Relaxed surfaces of YbBO3 (R-3c)

Miller indices refer to the conventional cell with roughly a = 4.9 Å, c = 16.4 Å. A slab's termination, or an adsorbate's site, needn't be the most stable one. Unless it was free, the lattice is the bulk crystal's, which may come from another functional.

A (10-14) slab (8 B, 24 O and 8 Yb atoms, net moment 8 μB), relaxed in r2SCAN:
40
Lattice="4.889 0 0 0 7.9196 0 0 0 25.7193" pbc="T T F"
O 0.772 3.597 7.686
O 4.117 7.556 7.686
O 1.371 0.513 8.332
O 3.518 4.473 8.332
B 4.87 0.505 8.392
B 0.019 4.465 8.392
Yb 2.396 2.518 8.522
Yb 2.493 6.478 8.522
O 4.248 1.426 9.248
O 0.641 5.385 9.248
O 1.773 2.772 10.592
O 3.115 6.732 10.592
Yb 4.863 1.658 11.368
B 2.462 3.65 11.409
O 3.835 3.653 11.384
Yb 0.026 5.617 11.368
O 1.054 7.613 11.384
B 2.427 7.61 11.409
O 3.11 0.557 12.225
O 1.779 4.517 12.225
O 0.666 1.952 13.494
O 4.223 5.911 13.494
O 3.498 2.816 14.335
B 4.871 2.818 14.31
B 0.017 6.778 14.31
O 1.391 6.775 14.335
Yb 2.419 0.851 14.351
Yb 2.47 4.811 14.351
O 0.671 3.697 15.128
O 4.218 7.656 15.128
O 1.803 1.083 16.471
O 3.086 5.043 16.471
Yb 0.048 3.95 17.197
Yb 4.841 7.91 17.197
B 2.426 2.004 17.328
B 2.463 5.964 17.328
O 3.816 1.996 17.387
O 1.073 5.956 17.387
O 1.673 2.872 18.033
O 3.216 6.832 18.033

A (01-12) slab (6 B, 18 O and 6 Yb atoms, net moment 6 μB), relaxed in r2SCAN:
30
Lattice="4.889 0 0 0 6.1251 0 0 0 26.6678" pbc="T T F"
O 3.75 4.414 7.944
B 0.134 4.285 8.319
O 0.974 5.391 8.547
O 0.674 3.04 8.708
Yb 0.085 1.045 9.517
Yb 2.459 4.092 9.567
O 3.069 1.97 10.222
O 4.068 5.374 10.576
O 1.046 1.595 11.398
B 2.429 1.551 11.383
O 1.324 4.734 11.46
B 4.84 4.742 11.511
O 3.106 1.114 12.488
O 4.19 4.092 12.544
Yb 0 2.163 13.334
Yb 2.444 5.225 13.334
O 0.699 0.233 14.124
O 1.783 3.212 14.18
B 0.049 5.708 15.157
O 3.565 5.717 15.208
O 3.843 2.731 15.27
B 2.46 2.775 15.285
O 0.821 5.076 16.092
O 1.82 2.355 16.446
Yb 2.43 0.234 17.1
Yb 4.804 3.281 17.151
O 4.215 1.285 17.96
O 3.915 5.059 18.12
B 4.755 0.041 18.349
O 1.139 6.036 18.723

A (11-20) slab (10 B, 30 O and 10 Yb atoms, net moment 10 μB), relaxed in r2SCAN:
50
Lattice="6.1366 0 0 2.1886 7.5252 0 0 0 27.8635" pbc="T T F"
O 5.51 4.729 8.263
O 3.522 6.127 8.315
O 1.649 1.665 8.51
B 4.554 5.455 8.906
Yb 0.083 0.101 9.078
B 2.885 1.791 9.143
Yb 7.194 3.843 9.175
O 3.789 0.779 9.43
O 3.104 3.071 9.647
O 7.583 5.816 10.157
O 4.643 5.515 10.334
O 6.068 2.743 10.703
O 1.007 0.624 10.977
Yb 5.282 7.349 11.393
B 6.619 1.775 11.523
Yb 4.146 3.703 11.494
B 7.7 5.639 11.51
O 2.117 4.496 12.04
O 7.161 6.604 12.327
O 3.569 1.771 12.514
O 6.594 1.909 12.879
O 4.188 6.605 13.232
O 5.288 4.508 13.303
B 3.648 1.835 13.894
Yb 1.147 3.723 13.932
Yb 2.242 7.485 13.932
B 4.783 5.61 13.969
O 4.243 0.841 14.631
O 3.143 2.938 14.561
O 1.837 5.537 14.984
O 4.862 5.674 15.349
O 1.27 0.841 15.537
O 6.314 2.949 15.824
B 1.812 5.67 16.34
B 0.731 1.806 16.353
Yb 4.285 3.742 16.369
Yb 3.149 0.096 16.471
O 7.424 6.821 16.887
O 2.363 4.702 17.16
O 3.788 1.93 17.53
O 0.849 1.629 17.707
O 5.327 4.375 18.217
O 4.642 6.666 18.433
Yb 1.237 3.602 18.689
B 5.546 5.655 18.721
Yb 2.212 7.345 18.786
B 3.877 1.99 18.958
O 6.782 5.781 19.353
O 4.909 1.319 19.548
O 2.921 2.716 19.6
